Relaxed structures: TaMo15

Biaxial strain was applied to TaMo15 in the (001) plane. Positive strain is tensile. The atoms and the rest of the lattice relaxed, so that the only stress is the imposed one.

TaMo15 (Pm-3m), relaxed in HSE12:
{"group": "Pm-3m", "cell": {"a": 6.283}, "sites": [["Mo", "1b", 0.5, 0.5, 0.5], ["Mo", "3c", 0, 0.5, 0.5], ["Mo", "3d", 0, 0, 0.5], ["Mo", "8g", 0.2519, 0.2519, 0.2519], ["Ta", "1a", 0, 0, 0]]}

TaMo15 (Pm-3m), +0.5% biaxial strain in the (001) plane, relaxed in r2SCAN:
{"group": "P4/mmm", "cell": {"a": 6.348, "c": 6.299}, "sites": [["Mo", "1b", 0, 0, 0.5], ["Mo", "1c", 0.5, 0.5, 0], ["Mo", "1d", 0.5, 0.5, 0.5], ["Mo", "2e", 0, 0.5, 0.5], ["Mo", "2f", 0, 0.5, 0], ["Mo", "8r", 0.2515, 0.2515, 0.2514], ["Ta", "1a", 0, 0, 0]]}

TaMo15 (Pm-3m), +0.5% biaxial strain in the (001) plane, relaxed in PBEsol:
{"group": "P4/mmm", "cell": {"a": 6.305, "c": 6.253}, "sites": [["Mo", "1b", 0, 0, 0.5], ["Mo", "1c", 0.5, 0.5, 0], ["Mo", "1d", 0.5, 0.5, 0.5], ["Mo", "2e", 0, 0.5, 0.5], ["Mo", "2f", 0, 0.5, 0], ["Mo", "8r", 0.2514, 0.2514, 0.2513], ["Ta", "1a", 0, 0, 0]]}

TaMo15 (Pm-3m), +0.5% biaxial strain in the (001) plane, relaxed in HSE06:
{"group": "P4/mmm", "cell": {"a": 6.318, "c": 6.268}, "sites": [["Mo", "1b", 0, 0, 0.5], ["Mo", "1c", 0.5, 0.5, 0], ["Mo", "1d", 0.5, 0.5, 0.5], ["Mo", "2e", 0, 0.5, 0.5], ["Mo", "2f", 0, 0.5, 0], ["Mo", "8r", 0.2518, 0.2518, 0.2517], ["Ta", "1a", 0, 0, 0]]}

TaMo15 (Pm-3m), +0.5% biaxial strain in the (001) plane, relaxed in HSE12:
{"group": "P4/mmm", "cell": {"a": 6.314, "c": 6.264}, "sites": [["Mo", "1b", 0, 0, 0.5], ["Mo", "1c", 0.5, 0.5, 0], ["Mo", "1d", 0.5, 0.5, 0.5], ["Mo", "2e", 0, 0.5, 0.5], ["Mo", "2f", 0, 0.5, 0], ["Mo", "8r", 0.2519, 0.2519, 0.2518], ["Ta", "1a", 0, 0, 0]]}

TaMo15 (Pm-3m), +1% biaxial strain in the (001) plane, relaxed in r2SCAN:
{"group": "P4/mmm", "cell": {"a": 6.38, "c": 6.282}, "sites": [["Mo", "1b", 0, 0, 0.5], ["Mo", "1c", 0.5, 0.5, 0], ["Mo", "1d", 0.5, 0.5, 0.5], ["Mo", "2e", 0, 0.5, 0.5], ["Mo", "2f", 0, 0.5, 0], ["Mo", "8r", 0.2515, 0.2515, 0.2514], ["Ta", "1a", 0, 0, 0]]}

TaMo15 (Pm-3m), +1% biaxial strain in the (001) plane, relaxed in PBEsol:
{"group": "P4/mmm", "cell": {"a": 6.336, "c": 6.234}, "sites": [["Mo", "1b", 0, 0, 0.5], ["Mo", "1c", 0.5, 0.5, 0], ["Mo", "1d", 0.5, 0.5, 0.5], ["Mo", "2e", 0, 0.5, 0.5], ["Mo", "2f", 0, 0.5, 0], ["Mo", "8r", 0.2514, 0.2514, 0.2513], ["Ta", "1a", 0, 0, 0]]}

TaMo15 (Pm-3m), +1% biaxial strain in the (001) plane, relaxed in HSE06:
{"group": "P4/mmm", "cell": {"a": 6.349, "c": 6.25}, "sites": [["Mo", "1b", 0, 0, 0.5], ["Mo", "1c", 0.5, 0.5, 0], ["Mo", "1d", 0.5, 0.5, 0.5], ["Mo", "2e", 0, 0.5, 0.5], ["Mo", "2f", 0, 0.5, 0], ["Mo", "8r", 0.2519, 0.2519, 0.2517], ["Ta", "1a", 0, 0, 0]]}

TaMo15 (Pm-3m), +1% biaxial strain in the (001) plane, relaxed in HSE12:
{"group": "P4/mmm", "cell": {"a": 6.346, "c": 6.245}, "sites": [["Mo", "1b", 0, 0, 0.5], ["Mo", "1c", 0.5, 0.5, 0], ["Mo", "1d", 0.5, 0.5, 0.5], ["Mo", "2e", 0, 0.5, 0.5], ["Mo", "2f", 0, 0.5, 0], ["Mo", "8r", 0.252, 0.252, 0.2518], ["Ta", "1a", 0, 0, 0]]}

TaMo15 (Pm-3m), +1.5% biaxial strain in the (001) plane, relaxed in r2SCAN:
{"group": "P4/mmm", "cell": {"a": 6.411, "c": 6.263}, "sites": [["Mo", "1b", 0, 0, 0.5], ["Mo", "1c", 0.5, 0.5, 0], ["Mo", "1d", 0.5, 0.5, 0.5], ["Mo", "2e", 0, 0.5, 0.5], ["Mo", "2f", 0, 0.5, 0], ["Mo", "8r", 0.2516, 0.2516, 0.2514], ["Ta", "1a", 0, 0, 0]]}

TaMo15 (Pm-3m), +1.5% biaxial strain in the (001) plane, relaxed in PBEsol:
{"group": "P4/mmm", "cell": {"a": 6.367, "c": 6.215}, "sites": [["Mo", "1b", 0, 0, 0.5], ["Mo", "1c", 0.5, 0.5, 0], ["Mo", "1d", 0.5, 0.5, 0.5], ["Mo", "2e", 0, 0.5, 0.5], ["Mo", "2f", 0, 0.5, 0], ["Mo", "8r", 0.2515, 0.2515, 0.2513], ["Ta", "1a", 0, 0, 0]]}

TaMo15 (Pm-3m), +1.5% biaxial strain in the (001) plane, relaxed in HSE06:
{"group": "P4/mmm", "cell": {"a": 6.381, "c": 6.231}, "sites": [["Mo", "1b", 0, 0, 0.5], ["Mo", "1c", 0.5, 0.5, 0], ["Mo", "1d", 0.5, 0.5, 0.5], ["Mo", "2e", 0, 0.5, 0.5], ["Mo", "2f", 0, 0.5, 0], ["Mo", "8r", 0.2519, 0.2519, 0.2517], ["Ta", "1a", 0, 0, 0]]}

TaMo15 (Pm-3m), +1.5% biaxial strain in the (001) plane, relaxed in HSE12:
{"group": "P4/mmm", "cell": {"a": 6.377, "c": 6.227}, "sites": [["Mo", "1b", 0, 0, 0.5], ["Mo", "1c", 0.5, 0.5, 0], ["Mo", "1d", 0.5, 0.5, 0.5], ["Mo", "2e", 0, 0.5, 0.5], ["Mo", "2f", 0, 0.5, 0], ["Mo", "8r", 0.2521, 0.2521, 0.2518], ["Ta", "1a", 0, 0, 0]]}

TaMo15 (Pm-3m), +1.5% biaxial strain in the (001) plane, other dimensions held, relaxed in r2SCAN:
{"group": "P4/mmm", "cell": {"a": 6.411, "c": 6.317}, "sites": [["Mo", "1b", 0, 0, 0.5], ["Mo", "1c", 0.5, 0.5, 0], ["Mo", "1d", 0.5, 0.5, 0.5], ["Mo", "2e", 0, 0.5, 0.5], ["Mo", "2f", 0, 0.5, 0], ["Mo", "8r", 0.2516, 0.2516, 0.2514], ["Ta", "1a", 0, 0, 0]]}

TaMo15 (Pm-3m), +1.5% biaxial strain in the (001) plane, other dimensions held, relaxed in PBEsol:
{"group": "P4/mmm", "cell": {"a": 6.367, "c": 6.273}, "sites": [["Mo", "1b", 0, 0, 0.5], ["Mo", "1c", 0.5, 0.5, 0], ["Mo", "1d", 0.5, 0.5, 0.5], ["Mo", "2e", 0, 0.5, 0.5], ["Mo", "2f", 0, 0.5, 0], ["Mo", "8r", 0.2515, 0.2515, 0.2513], ["Ta", "1a", 0, 0, 0]]}

TaMo15 (Pm-3m), +1.5% biaxial strain in the (001) plane, other dimensions held, relaxed in HSE06:
{"group": "P4/mmm", "cell": {"a": 6.381, "c": 6.286}, "sites": [["Mo", "1b", 0, 0, 0.5], ["Mo", "1c", 0.5, 0.5, 0], ["Mo", "1d", 0.5, 0.5, 0.5], ["Mo", "2e", 0, 0.5, 0.5], ["Mo", "2f", 0, 0.5, 0], ["Mo", "8r", 0.2519, 0.2519, 0.2517], ["Ta", "1a", 0, 0, 0]]}

TaMo15 (Pm-3m), +1.5% biaxial strain in the (001) plane, other dimensions held, relaxed in HSE12:
{"group": "P4/mmm", "cell": {"a": 6.377, "c": 6.283}, "sites": [["Mo", "1b", 0, 0, 0.5], ["Mo", "1c", 0.5, 0.5, 0], ["Mo", "1d", 0.5, 0.5, 0.5], ["Mo", "2e", 0, 0.5, 0.5], ["Mo", "2f", 0, 0.5, 0], ["Mo", "8r", 0.252, 0.252, 0.2519], ["Ta", "1a", 0, 0, 0]]}
